Relaxed surfaces of HfRh6SiP3 (P-6)

Miller indices refer to the conventional cell with roughly a = 7.0 Å, c = 3.6 Å. A slab's termination, or an adsorbate's site, needn't be the most stable one. Unless it was free, the lattice is the bulk crystal's, which may come from another functional.

A (10-10) slab (2 Hf, 6 P, 12 Rh and 2 Si atoms), relaxed in r2SCAN with the first 9 atoms held:
22
Lattice="3.6846 0 0 0 6.9691 0 0 0 26.8524" pbc="T T F"
Rh 1.842 1.932 11.123
Si 0 3.485 11.835
P 1.842 6.882 12.038
Rh 0 5.744 12.785
Rh 0 1.532 13.317
Rh 1.842 3.644 13.535
P 1.842 1.61 14.675
P 1.842 5.447 14.827
Rh 0 6.662 15.438
Rh 1.842 6.855 7.889
P 1.842 4.723 8.628
P 1.842 1.958 8.797
Rh 0 3.346 9.373
Hf 0 6.881 9.822
Rh 1.842 4.827 10.91
Hf 0 3.551 16.222
Rh 1.842 1.312 16.854
Rh 1.842 5.489 17.151
Si 0 0.089 17.853
Rh 0 2.403 18.541
P 1.842 3.753 18.729
Rh 0 5.075 19.074

A (10-10) slab (2 Hf, 6 P, 12 Rh and 2 Si atoms), relaxed in r2SCAN with the first 11 atoms held:
22
Lattice="3.6846 0 0 0 6.9691 0 0 0 26.8524" pbc="T T F"
Rh 0 5.075 6.528
P 1.842 3.753 6.874
Rh 0 2.403 7.062
Si 0 0.089 7.749
Rh 1.842 5.489 8.452
Rh 1.842 1.312 8.748
Hf 0 3.551 9.38
Rh 0 6.662 10.164
P 1.842 5.447 10.776
P 1.842 1.61 10.927
Rh 1.842 3.644 12.067
Rh 0 1.504 12.308
Rh 0 5.724 12.798
P 1.842 6.907 13.545
Si 0 3.465 13.742
Rh 1.842 1.961 14.523
Rh 1.842 4.839 14.673
Hf 0 6.876 15.777
Rh 0 3.387 16.227
P 1.842 1.995 16.833
P 1.842 4.75 16.959
Rh 1.842 6.878 17.71

A (10-10) slab with H added as an adsorbate (1 H, 4 Hf, 12 P, 24 Rh and 4 Si atoms), relaxed in r2SCAN with the first 22 atoms held:
45
Lattice="-7.3693 0 0 -3.6846 -6.9691 0 0 0 26.8524" pbc="T T F"
Rh -5.527 -0.114 6.639
Rh -1.842 -0.114 6.639
P -5.527 -2.246 7.378
P -1.842 -2.246 7.378
P -9.212 -5.011 7.547
P -5.527 -5.011 7.547
Rh -7.369 -3.623 8.123
Rh -3.685 -3.623 8.123
Hf -7.369 -0.088 8.572
Hf -3.685 -0.088 8.572
Rh -5.527 -2.142 9.66
Rh -1.842 -2.142 9.66
Rh -9.212 -5.037 9.873
Rh -5.527 -5.037 9.873
Si -7.369 -3.485 10.585
Si -3.685 -3.485 10.585
P -5.527 -0.088 10.788
P -1.842 -0.088 10.788
Rh -7.369 -1.225 11.535
Rh -3.685 -1.225 11.535
Rh -7.369 -5.437 12.067
Rh -3.685 -5.437 12.067
Rh -5.542 -3.298 12.294
Rh -1.862 -3.33 12.276
P -5.545 -5.306 13.393
P -9.245 -5.331 13.482
P -2.122 -1.502 13.511
P -5.804 -1.534 13.616
Rh -4.019 -0.272 14.161
Rh -0.279 -0.309 14.156
Hf -7.561 -3.456 14.859
Hf -4.008 -3.385 14.984
Rh -5.777 -5.715 15.521
Rh -9.48 -5.576 15.694
Rh -2.077 -1.541 15.796
Rh -5.812 -1.409 15.974
Si -7.588 -6.878 16.58
Si -3.998 -6.881 16.632
Rh -7.445 -4.515 17.24
P -2.102 -3.446 17.198
Rh -4.114 -4.572 17.277
P -5.78 -3.017 17.644
Rh -3.81 -1.914 17.769
Rh -7.783 -1.88 17.88
H -0.598 -0.342 18.408

A (10-10) slab with H added as an adsorbate (1 H, 4 Hf, 12 P, 24 Rh and 4 Si atoms), relaxed in r2SCAN with the first 22 atoms held:
45
Lattice="-7.3693 0 0 -3.6846 -6.9691 0 0 0 26.8524" pbc="T T F"
Rh -7.369 -1.894 6.528
Rh -3.685 -1.894 6.528
P -5.527 -3.216 6.874
P -1.842 -3.216 6.874
Rh -7.369 -4.567 7.062
Rh -3.685 -4.567 7.062
Si -7.369 -6.88 7.749
Si -3.685 -6.88 7.749
Rh -5.527 -1.48 8.452
Rh -1.842 -1.48 8.452
Rh -9.212 -5.658 8.748
Rh -5.527 -5.658 8.748
Hf -7.369 -3.418 9.38
Hf -3.685 -3.418 9.38
Rh -7.369 -0.307 10.164
Rh -3.685 -0.307 10.164
P -5.527 -1.523 10.776
P -1.842 -1.523 10.776
P -9.212 -5.359 10.927
P -5.527 -5.359 10.927
Rh -5.527 -3.325 12.067
Rh -1.842 -3.325 12.067
Rh -7.369 -5.464 12.309
Rh -3.685 -5.466 12.308
Rh -7.369 -1.246 12.792
Rh -3.685 -1.246 12.8
P -5.524 -0.065 13.54
P -1.845 -0.065 13.54
Si -7.369 -3.504 13.744
Si -3.685 -3.498 13.745
Rh -9.221 -5.013 14.525
Rh -5.518 -5.013 14.525
Rh -5.535 -2.125 14.683
Rh -1.834 -2.125 14.683
Hf -7.369 -0.067 15.714
Hf -3.685 -0.062 15.772
Rh -7.369 -3.639 16.218
Rh -3.685 -3.567 16.226
P -9.237 -4.979 16.845
P -5.501 -4.979 16.845
P -5.559 -2.24 16.966
P -1.81 -2.24 16.966
Rh -5.569 -0.106 17.739
Rh -1.8 -0.106 17.739
H -3.685 -0.111 17.832

A (20-21) slab (4 Hf, 12 P, 24 Rh and 4 Si atoms), relaxed in r2SCAN with the first 22 atoms held:
44
Lattice="6.9691 0 0 3.4846 9.5254 0 0 0 23.3285" pbc="T T F"
Si 6.969 5.4 9.835
Rh 6.809 2.897 9.983
Rh 5.576 7.452 10.237
Rh 3.792 0.266 10.288
Rh 8.522 7.276 10.451
Hf 0 0 10.613
Rh 4.709 4.798 10.57
P 1.875 2.175 10.865
P 5.007 2.079 10.982
Rh 1.953 4.461 10.981
P 3.572 6.697 11.159
Si 6.969 8.251 12.169
Rh 6.809 5.748 12.318
Rh 2.092 0.777 12.572
Rh 3.792 3.117 12.622
Rh 5.037 0.602 12.786
Hf 6.969 2.851 12.948
Rh 4.709 7.649 12.904
P 1.875 5.026 13.199
P 5.007 4.93 13.317
Rh 8.922 7.312 13.316
P 0.088 0.022 13.494
Si 7.014 2.554 7.593
Rh 0.032 0.024 7.928
Rh 5.689 4.593 8.008
Rh 7.146 7.05 8.067
Rh 8.496 4.521 8.194
Rh 4.879 1.859 8.378
Hf 3.37 6.61 8.496
P 5.609 8.875 8.451
P 8.446 8.889 8.486
P 3.63 3.792 8.615
Rh 2.081 1.745 8.659
Si 3.545 1.598 14.621
Rh 6.922 8.616 14.574
Rh 1.916 3.461 14.825
Rh 3.735 5.956 14.889
Rh 5.139 3.42 15.047
Hf 6.99 5.829 15.042
Rh 1.354 0.672 15.277
Rh 5.617 0.605 15.409
P 5.012 7.774 15.464
P 8.885 7.772 15.582
P 7.035 2.56 15.848

A (20-21) slab (4 Hf, 12 P, 24 Rh and 4 Si atoms), relaxed in r2SCAN with the first 22 atoms held:
44
Lattice="6.9691 0 0 3.4846 9.5254 0 0 0 23.3285" pbc="T T F"
Si 7.014 2.554 6.343
Rh 0.032 0.024 6.678
Rh 5.689 4.593 6.758
Rh 7.146 7.05 6.817
Rh 8.496 4.521 6.944
Rh 4.879 1.859 7.128
Hf 3.37 6.61 7.246
P 5.609 8.875 7.201
P 8.446 8.889 7.236
Rh 2.081 1.745 7.409
P 3.63 3.792 7.365
Si 6.969 5.4 8.585
Rh 6.809 2.897 8.733
Rh 3.792 0.266 9.038
Rh 5.576 7.452 8.987
Rh 8.522 7.276 9.201
Rh 4.709 4.798 9.32
Hf 0 0 9.363
P 1.875 2.175 9.615
P 5.007 2.079 9.732
Rh 1.953 4.461 9.731
P 3.572 6.697 9.909
Si 6.984 8.252 10.908
Rh 6.824 5.685 11.07
Rh 2.1 0.825 11.371
Rh 3.801 3.129 11.4
Rh 5.067 0.573 11.476
Rh 4.806 7.635 11.707
Hf 6.904 2.867 11.754
Rh 8.986 7.262 11.919
P 1.989 4.945 11.978
P 4.992 4.931 12.134
P 3.614 9.498 12.31
Rh 7.021 8.574 13.312
Si 3.602 1.556 13.376
Rh 1.922 3.363 13.575
Rh 3.716 5.997 13.702
Rh 5.178 3.382 13.831
Hf 7.072 5.793 13.759
Rh 1.457 0.601 14.099
Rh 5.707 0.573 14.116
P 5.116 7.741 14.243
P 9.001 7.717 14.231
P 7.077 2.485 14.642

A (20-21) slab (4 Hf, 12 P, 24 Rh and 4 Si atoms), relaxed in r2SCAN with the first 22 atoms held:
44
Lattice="6.9691 0 0 3.4846 9.5254 0 0 0 23.3285" pbc="T T F"
P 7.035 2.56 6.231
P 8.885 7.772 6.496
P 5.012 7.774 6.614
Rh 5.617 0.605 6.669
Rh 1.354 0.672 6.801
Rh 5.139 3.42 7.032
Hf 6.99 5.829 7.036
Rh 3.735 5.956 7.189
Rh 1.916 3.461 7.253
Si 3.545 1.598 7.458
Rh 6.922 8.616 7.505
P 0.088 0.022 8.585
P 5.007 4.93 8.762
Rh 8.922 7.312 8.763
P 1.875 5.026 8.879
Hf 6.969 2.851 9.131
Rh 4.709 7.649 9.174
Rh 5.037 0.602 9.293
Rh 2.092 0.777 9.507
Rh 3.792 3.117 9.456
Rh 6.809 5.748 9.761
Si 6.969 8.251 9.909
P 3.552 6.656 10.902
P 5.017 2.122 11.145
Rh 1.997 4.574 11.092
P 2.021 2.235 11.198
Hf 0.062 0.01 11.558
Rh 4.716 4.757 11.596
Rh 3.72 0.267 11.717
Rh 8.532 7.365 11.68
Rh 5.605 7.442 11.793
Rh 6.943 2.944 11.997
Si 7.005 5.448 12.347
Rh 2.138 1.757 13.423
P 3.667 3.775 13.517
Rh 4.966 1.837 13.559
Hf 3.467 6.579 13.58
P 5.633 8.875 13.608
P 8.469 8.888 13.557
Rh 8.542 4.524 13.916
Rh 7.116 7.083 14.049
Rh 5.73 4.551 14.121
Rh 0.069 0.012 14.18
Si 7.072 2.537 14.427

A (20-21) slab with H added as an adsorbate (1 H, 4 Hf, 12 P, 24 Rh and 4 Si atoms), relaxed in r2SCAN with the first 22 atoms held:
45
Lattice="6.9691 0 0 3.4846 9.5254 0 0 0 23.3285" pbc="T T F"
P 7.035 2.56 6.231
P 8.885 7.772 6.496
P 5.012 7.774 6.614
Rh 5.617 0.605 6.669
Rh 1.354 0.672 6.801
Rh 5.139 3.42 7.032
Hf 6.99 5.829 7.036
Rh 3.735 5.956 7.189
Rh 1.916 3.461 7.253
Si 3.545 1.598 7.458
Rh 6.922 8.616 7.505
P 0.088 0.022 8.585
P 5.007 4.93 8.762
Rh 8.922 7.312 8.763
P 1.875 5.026 8.879
Hf 6.969 2.851 9.131
Rh 4.709 7.649 9.174
Rh 5.037 0.602 9.293
Rh 2.092 0.777 9.507
Rh 3.792 3.117 9.456
Rh 6.809 5.748 9.761
Si 6.969 8.251 9.909
P 3.565 6.654 10.91
P 5.027 2.122 11.142
Rh 1.999 4.578 11.088
P 2.026 2.241 11.195
Hf 0.076 0 11.546
Rh 4.705 4.758 11.612
Rh 3.719 0.27 11.722
Rh 8.543 7.378 11.657
Rh 5.62 7.426 11.803
Rh 6.954 2.948 12
Si 7.008 5.44 12.347
Rh 2.165 1.792 13.425
P 3.663 3.774 13.516
Rh 4.979 1.835 13.567
Hf 3.401 6.599 13.583
P 5.663 8.865 13.599
P 8.492 8.906 13.557
Rh 8.517 4.508 13.979
Rh 5.71 4.567 14.126
Rh 7.174 7.073 14.065
Rh 0.104 0.02 14.158
Si 7.069 2.531 14.424
H 8.549 6.024 14.866

A (20-21) slab with H added as an adsorbate (1 H, 4 Hf, 12 P, 24 Rh and 4 Si atoms), relaxed in r2SCAN with the first 22 atoms held:
45
Lattice="6.9691 0 0 3.4846 9.5254 0 0 0 23.3285" pbc="T T F"
P 7.035 2.56 6.231
P 8.885 7.772 6.496
P 5.012 7.774 6.614
Rh 5.617 0.605 6.669
Rh 1.354 0.672 6.801
Rh 5.139 3.42 7.032
Hf 6.99 5.829 7.036
Rh 3.735 5.956 7.189
Rh 1.916 3.461 7.253
Si 3.545 1.598 7.458
Rh 6.922 8.616 7.505
P 0.088 0.022 8.585
P 5.007 4.93 8.762
Rh 8.922 7.312 8.763
P 1.875 5.026 8.879
Hf 6.969 2.851 9.131
Rh 4.709 7.649 9.174
Rh 5.037 0.602 9.293
Rh 2.092 0.777 9.507
Rh 3.792 3.117 9.456
Rh 6.809 5.748 9.761
Si 6.969 8.251 9.909
P 3.518 6.665 10.917
P 5.012 2.133 11.146
Rh 2.011 4.577 11.091
P 2.01 2.236 11.192
Hf 0.011 0.009 11.552
Rh 4.721 4.764 11.568
Rh 3.723 0.274 11.72
Rh 8.5 7.333 11.734
Rh 5.589 7.478 11.766
Rh 6.935 2.96 11.992
Si 6.981 5.456 12.345
Rh 2.12 1.769 13.421
Rh 4.939 1.888 13.545
P 3.646 3.806 13.486
Hf 3.714 6.613 13.623
P 5.589 8.926 13.594
P 8.43 8.857 13.559
Rh 8.544 4.577 13.895
Rh 6.969 7.102 14.086
Rh 0.018 0.039 14.166
Rh 5.721 4.556 14.153
Si 7.069 2.56 14.419
H 5.62 6.105 14.971

A (10-10) slab (2 Hf, 6 P, 12 Rh and 2 Si atoms), relaxed in r2SCAN with the first 8 atoms held:
22
Lattice="3.6846 0 0 0 6.9691 0 0 0 26.8524" pbc="T T F"
Si 0 3.485 11.835
P 1.842 6.882 12.038
Rh 0 5.744 12.785
Rh 0 1.532 13.317
Rh 1.842 3.644 13.535
P 1.842 1.61 14.675
P 1.842 5.447 14.827
Rh 0 6.662 15.438
Rh 1.842 6.871 7.879
P 1.842 4.741 8.624
P 1.842 1.981 8.769
Rh 0 3.371 9.361
Hf 0 6.887 9.814
Rh 1.842 4.833 10.909
Rh 1.842 1.953 11.084
Hf 0 3.548 16.222
Rh 1.842 1.311 16.854
Rh 1.842 5.487 17.151
Si 0 0.086 17.856
Rh 0 2.398 18.539
P 1.842 3.749 18.725
Rh 0 5.071 19.074

A (10-10) slab (4 Hf, 12 P, 24 Rh and 4 Si atoms), relaxed in r2SCAN with the first 16 atoms held:
44
Lattice="6.9691 0 0 0 7.3693 0 0 0 27.0709" pbc="T T F"
Rh 1.932 1.842 11.341
Rh 1.932 5.527 11.341
Si 3.485 0 12.053
Si 3.485 3.685 12.053
P 6.882 1.842 12.257
P 6.882 5.527 12.257
Rh 5.744 0 13.003
Rh 5.744 3.685 13.003
Rh 1.532 0 13.535
Rh 1.532 3.685 13.535
Rh 3.644 1.842 13.754
Rh 3.644 5.527 13.754
P 1.61 1.842 14.894
P 1.61 5.527 14.894
P 5.447 1.842 15.045
P 5.447 5.527 15.045
Rh 5.346 0 7.948
Rh 0.02 2.25 7.99
Rh 0.02 5.12 7.99
P 4.889 1.986 8.833
P 4.889 5.384 8.833
P 1.964 1.874 9.003
P 1.964 5.495 9.003
Rh 3.149 0 9.625
Rh 3.38 3.685 9.591
Hf 6.941 0 9.945
Hf 6.94 3.685 10.17
Rh 4.834 1.834 11.102
Rh 4.834 5.535 11.102
Rh 6.772 0 15.56
Rh 6.595 3.685 15.633
Hf 3.583 3.685 16.25
Hf 3.264 0 16.318
Rh 1.292 1.957 17.093
Rh 1.292 5.413 17.093
Rh 5.353 1.51 17.346
Rh 5.353 5.859 17.346
Si 0.122 0 17.938
Si 6.742 3.685 18.061
P 3.267 1.893 18.495
P 3.267 5.476 18.495
Rh 4.579 3.685 18.76
Rh 2.165 0 18.925
Rh 1.857 3.685 19.069

A (20-21) slab (5 Hf, 15 P, 30 Rh and 5 Si atoms), relaxed in r2SCAN with the first 17 atoms held:
55
Lattice="6.9691 0 0 3.4846 9.5254 0 0 0 25.6632" pbc="T T F"
P 1.875 2.175 10.865
P 5.007 2.079 10.982
Rh 1.953 4.461 10.981
P 3.572 6.697 11.159
Si 6.969 8.251 12.169
Rh 6.809 5.748 12.318
Rh 2.092 0.777 12.572
Rh 3.792 3.117 12.622
Rh 5.037 0.602 12.786
Hf 6.969 2.851 12.948
Rh 4.709 7.649 12.904
P 1.875 5.026 13.199
P 5.007 4.93 13.317
Rh 8.922 7.312 13.316
P 0.088 0.022 13.494
Si 3.485 1.576 14.504
Rh 6.809 8.598 14.652
Si 7.014 2.5 7.631
Rh 3.497 9.503 7.859
Rh 5.692 4.53 7.976
Rh 7.137 7.04 8.042
Rh 8.501 4.487 8.16
P 5.578 8.829 8.433
Rh 4.906 1.818 8.47
Hf 3.352 6.544 8.495
P 8.416 8.885 8.502
P 3.624 3.742 8.588
Rh 2.074 1.704 8.65
Si 6.982 5.419 9.758
Rh 6.847 2.928 10.057
Rh 5.614 7.447 10.271
Rh 3.726 0.257 10.356
Rh 8.52 7.328 10.419
Rh 4.668 4.795 10.482
Hf 3.508 9.504 10.482
Rh 2.096 3.69 14.966
Rh 3.814 5.993 14.987
Rh 5.069 3.429 15.069
Rh 1.297 0.976 15.287
Hf 6.901 5.741 15.273
Rh 5.495 0.581 15.507
P 8.957 7.798 15.558
P 5.008 7.784 15.733
P 7.101 2.846 15.903
Rh 3.536 1.9 16.902
Si 3.603 4.404 16.976
Rh 8.881 6.196 17.135
Hf 7.086 8.641 17.344
Rh 3.723 8.857 17.284
Rh 5.181 6.224 17.412
Rh 1.46 3.439 17.711
Rh 5.705 3.417 17.718
P 5.515 1.041 17.82
P 1.635 1.064 17.84
P 7.075 5.328 18.203

A (10-11) slab (4 Hf, 12 P, 24 Rh and 4 Si atoms), relaxed in r2SCAN with the first 16 atoms held:
44
Lattice="6.9691 0 0 3.4846 7.0713 0 0 0 27.3803" pbc="T T F"
P 8.844 3.89 11.82
Si 3.485 0.203 11.912
P 5.007 3.76 11.899
Rh 4.709 6.463 12.407
Rh 8.922 6.009 12.684
Rh 2.092 2.007 12.969
Rh 5.037 1.77 13.114
P 7.057 0.989 13.59
Rh 3.792 4.199 13.79
Hf 6.969 3.84 14.009
Rh 6.809 6.783 14.371
P 5.007 5.68 15.044
P 8.844 5.81 14.965
Si 3.485 2.123 15.057
Rh 1.225 1.312 15.552
Rh 5.437 0.858 15.829
Rh 3.498 0.542 7.674
Hf 0.07 0.067 8.168
Rh 6.878 2.905 8.301
P 2.011 2.052 8.611
P 4.876 2.054 8.648
Si 6.95 5.385 8.665
Rh 4.72 4.628 9.164
Rh 8.963 4.206 9.548
Rh 2.064 0.097 9.891
Rh 8.51 6.981 9.898
P 3.492 6.006 10.535
Rh 3.754 2.318 10.669
Hf 6.963 1.949 10.832
Rh 6.795 4.874 11.183
Rh 5.004 3.69 16.225
Rh 2.056 3.947 16.182
P 7.025 2.838 16.773
Rh 3.758 6.173 16.98
Hf 6.894 5.847 17.158
Rh 3.414 1.594 17.43
P 5.417 0.551 18.132
P 1.561 0.528 18.281
Si 3.543 3.989 18.3
Rh 5.608 2.752 18.714
Rh 8.333 2.776 18.678
Rh 8.777 5.509 18.964
Rh 5.207 5.497 19.206
P 7.008 4.288 19.779

A (11-21) slab (5 Hf, 15 P, 30 Rh and 5 Si atoms), relaxed in r2SCAN with the first 22 atoms held:
55
Lattice="7.8832 0 0 -1.3583 7.7653 0 0 0 26.7053" pbc="T T F"
Rh 6.796 3.311 11.081
Rh 4.432 1.664 11.341
P 0.849 4.453 11.521
Rh 1.447 7.153 11.61
P 5.963 5.492 12.563
Rh 4.164 6.977 12.585
Si 6.525 1.511 12.723
Hf 3.444 4.099 12.723
P 2.661 1.327 12.819
Rh -0.99 7.55 12.946
Rh 0.875 2.632 12.977
Rh 0.635 5.36 13.613
Rh 6.155 3.714 13.873
Rh 4.527 1.437 14.142
P 2.571 6.503 14.053
Rh 7.245 1.261 15.117
P -0.198 7.542 15.095
Si 0.364 3.56 15.255
Hf 5.167 6.149 15.255
P 4.383 3.377 15.351
Rh 2.09 1.834 15.478
Rh 2.597 4.682 15.509
P 2.891 1.456 7.518
Si 1.767 5.098 7.707
Rh 1.049 2.767 7.769
P 5.594 5.057 7.773
Rh 3.729 3.633 7.855
Rh 3.825 6.397 7.944
Hf 6.278 7.712 8.032
Rh 5.051 1.29 8.579
Rh 1.351 7.339 8.741
P 7.009 2.487 8.893
Rh -0.309 5.054 8.919
P 4.309 3.465 10.043
Rh 2.441 4.872 10.049
Si 3.416 7.234 10.142
Hf 1.701 1.976 10.207
P -0.406 7.003 10.276
Rh 5.194 5.558 10.382
Rh 6.993 0.608 10.463
Rh 2.268 7.394 16.097
P 5.565 0.777 16.487
Rh -0.054 5.792 16.476
Rh 6.311 3.432 16.636
Rh 1.1 3.293 17.584
Hf 0.329 0.524 17.698
P 2.918 1.87 17.724
Rh 3.876 3.98 17.789
Si 2.078 5.567 17.871
Rh 4.307 6.733 17.892
P 5.97 5.314 17.967
Rh 5.192 1.635 18.469
Rh 1.312 7.641 18.721
P 7.125 2.838 18.908
Rh -0.067 5.135 19.15

A (30-31) slab (6 Hf, 18 P, 36 Rh and 6 Si atoms), relaxed in r2SCAN with the first 26 atoms held:
66
Lattice="6.9691 0 0 3.4846 12.5942 0 0 0 26.0461" pbc="T T F"
Rh 6.809 5.964 11.032
Rh 4.709 7.941 11.256
P 3.572 9.916 11.483
Rh 8.922 7.686 11.723
Rh 3.792 3.435 11.819
P 1.875 5.418 12.032
Rh 2.092 1.127 12.203
Hf 6.969 3.234 12.188
P 5.007 5.345 12.165
Si 6.969 11.63 12.188
Rh 5.037 0.994 12.446
Rh 6.809 9.198 12.797
Rh 4.709 11.175 13.021
P 7.057 0.555 13.249
Rh 8.922 10.92 13.488
Rh 3.792 6.669 13.585
P 8.844 8.652 13.798
P 5.007 8.579 13.931
Si 3.485 2.27 13.953
Rh 2.092 4.361 13.969
Hf 6.969 6.468 13.953
Rh 5.037 4.228 14.211
Rh 6.809 12.432 14.563
Rh 1.225 1.815 14.787
P 7.057 3.789 15.015
Rh 5.437 1.56 15.254
Rh 3.261 11.157 7.437
P 5.427 10.908 8.105
Rh 7.267 9.55 8.346
P 8.39 11.518 8.639
Rh 1.493 0.439 8.669
Si 6.992 5.127 8.731
Rh 5.655 7.183 8.77
Hf 3.276 9.147 8.935
Rh 8.457 7.084 8.969
Rh 6.983 2.788 9.467
P 3.603 6.501 9.546
Rh 4.88 4.611 9.666
Rh 2.084 4.523 9.964
Rh 3.807 0.296 10.097
P 2.094 2.141 10.151
P 4.989 2.234 10.244
Si 6.964 8.376 10.371
Rh 5.586 10.472 10.387
Hf 6.849 0.002 10.486
Rh 8.466 10.364 10.697
Rh 3.681 9.844 15.286
P 8.917 11.917 15.549
Rh 2.07 7.424 15.746
Si 3.583 5.537 15.805
Hf 7.091 9.663 15.754
P 4.992 11.698 15.753
Rh 5.019 7.568 16.115
Rh 3.439 3.117 16.256
Rh 1.34 4.771 16.62
Rh 5.611 4.761 16.799
P 7.032 6.734 16.861
Rh 0.312 0.554 17.01
Hf 3.405 0.481 17.195
P 1.534 2.477 17.328
P 5.388 2.504 17.39
Si 3.204 8.799 17.386
Rh 5.192 10.297 17.542
Rh 9.157 10.959 17.509
Rh 7.841 8.587 17.969
P 7.159 10.803 18.545

A (21-31) slab (6 Hf, 18 P, 36 Rh and 6 Si atoms), relaxed in r2SCAN with the first 27 atoms held:
66
Lattice="7.8832 0 0 0.3639 10.1362 0 0 0 26.7763" pbc="T T F"
Rh 5.074 1.443 11.279
Rh 5.678 8.779 11.345
P 7.01 2.66 11.42
Si 3.444 7.63 11.379
P 7.463 7.476 11.518
Rh 2.442 5.369 11.82
Rh 3.074 10.05 11.942
Rh 5.171 6.014 12.026
P 4.24 3.926 12.17
Hf 1.722 2.617 12.672
Rh 1.447 7.913 12.771
Rh 6.796 4.06 13.219
Si 4.803 0.111 13.319
Rh 7.036 1.26 13.284
P 0.849 5.277 13.359
P 1.302 10.093 13.458
Rh 4.164 7.986 13.76
Rh 4.432 2.531 13.882
Rh 6.893 8.631 13.966
P 5.963 6.543 14.109
Hf 3.444 5.234 14.612
Rh 2.805 0.393 14.711
Rh 0.875 3.877 15.224
Rh 0.635 6.677 15.158
Si 6.525 2.728 15.258
P 2.571 7.894 15.299
P 2.661 2.574 15.397
Si 7.908 2.241 7.73
Rh 7.735 4.568 8.138
Rh 7.41 10.059 8.073
Rh 1.784 0.811 8.345
P 1.441 8.831 8.307
Rh 6.062 2.509 9.052
Hf 6.36 7.553 9.097
P 5.195 0.136 9.322
P 5.761 4.775 9.315
Si 1.787 5.033 9.387
Rh 3.725 8.896 9.361
Rh 3.986 6.186 9.458
Rh 0.854 2.833 9.983
Rh 1.407 7.347 9.956
Rh 3.601 3.498 10.06
P 2.699 1.419 10.279
Hf 0.004 0.048 10.619
Rh 7.551 5.315 10.779
Rh 5.517 0.386 15.693
Rh 6.153 5.117 15.818
Rh 0.371 1.188 15.854
P 7.791 9.141 16.036
Rh 4.626 2.939 16.628
Hf 5.329 7.703 16.59
Rh 2.146 9.331 17.029
P 3.816 0.227 17.141
Rh 2.647 6.601 17.174
Si 0.435 5.382 17.292
P 4.294 5.115 17.38
Rh 7.314 3.129 17.614
Rh 2.194 3.768 17.566
Rh 7.908 7.733 17.791
P 1.222 1.664 18.05
Hf 6.43 0.483 18.153
Rh 6.19 5.621 18.542
Rh 4.31 8.776 18.721
Rh 3.576 1.642 18.784
P 5.451 3.017 18.937
P 6.238 7.824 19.258

A (12-31) slab (6 Hf, 18 P, 36 Rh and 6 Si atoms), relaxed in r2SCAN with the first 28 atoms held:
66
Lattice="7.8832 0 0 -0.3639 10.1362 0 0 0 26.7539" pbc="T T F"
Rh 5.441 2.602 11.215
P 2.142 0.309 11.379
Rh 0.276 1.635 11.432
Rh 7.248 6.177 11.496
Si 6.161 0.221 11.567
P 1.921 5.134 11.673
Rh 2.713 2.987 11.772
Rh 0.006 8.983 11.779
Hf 2.717 7.851 12.213
P 5.312 6.665 12.618
Rh 3.927 0.523 12.676
Rh 3.719 5.219 13.154
P 0.42 2.926 13.319
Rh 6.437 4.252 13.372
Rh 5.526 8.794 13.435
Si 4.439 2.838 13.506
P 0.198 7.751 13.612
Rh 6.531 1.464 13.718
Rh 0.99 5.604 13.712
Hf 1.358 0.332 14.153
Rh 2.205 3.14 14.616
P 3.59 9.282 14.558
Rh 1.997 7.836 15.094
P 6.581 5.543 15.258
Rh 4.714 6.869 15.312
Rh 4.167 1.275 15.375
Si 2.717 5.455 15.446
P 6.723 0.232 15.552
P 5.291 5.463 7.44
Rh 3.296 6.559 7.633
P 5.084 10.04 7.782
Si 1.52 5.102 7.857
Rh 3.699 3.897 8.007
Rh 5.668 7.793 8.082
Hf 6.106 2.439 8.626
Rh 7.15 5.395 8.728
P 0.88 1.277 8.947
P 3.459 8.031 9.323
Rh 1.548 9.324 9.445
Rh 6.74 9.998 9.356
Rh 1.153 3.452 9.457
Si 7.503 7.687 9.557
P 3.592 2.498 9.71
Rh 4.406 0.341 9.856
Rh 1.696 6.469 9.879
Hf 4.432 5.318 10.174
P 7.07 4.06 10.632
Rh 5.229 8.039 10.761
Rh 4.767 4.076 15.62
Rh 7.156 8.197 15.617
Hf 7.5 2.942 16.274
Rh 0.539 5.76 16.53
P 2.272 1.68 16.577
Rh 0.612 0.301 16.976
Rh 2.91 9.501 17.071
Rh 2.566 3.829 17.305
P 4.649 8.123 17.338
Rh 5.841 0.904 17.474
Rh 2.955 6.653 17.529
Si 0.971 8.13 17.476
P 4.781 2.903 17.578
Hf 5.957 5.703 17.833
Rh 6.55 8.567 18.297
P 0.763 4.442 18.496
Rh 6.669 3.382 18.827
Rh 0.268 6.53 19.074
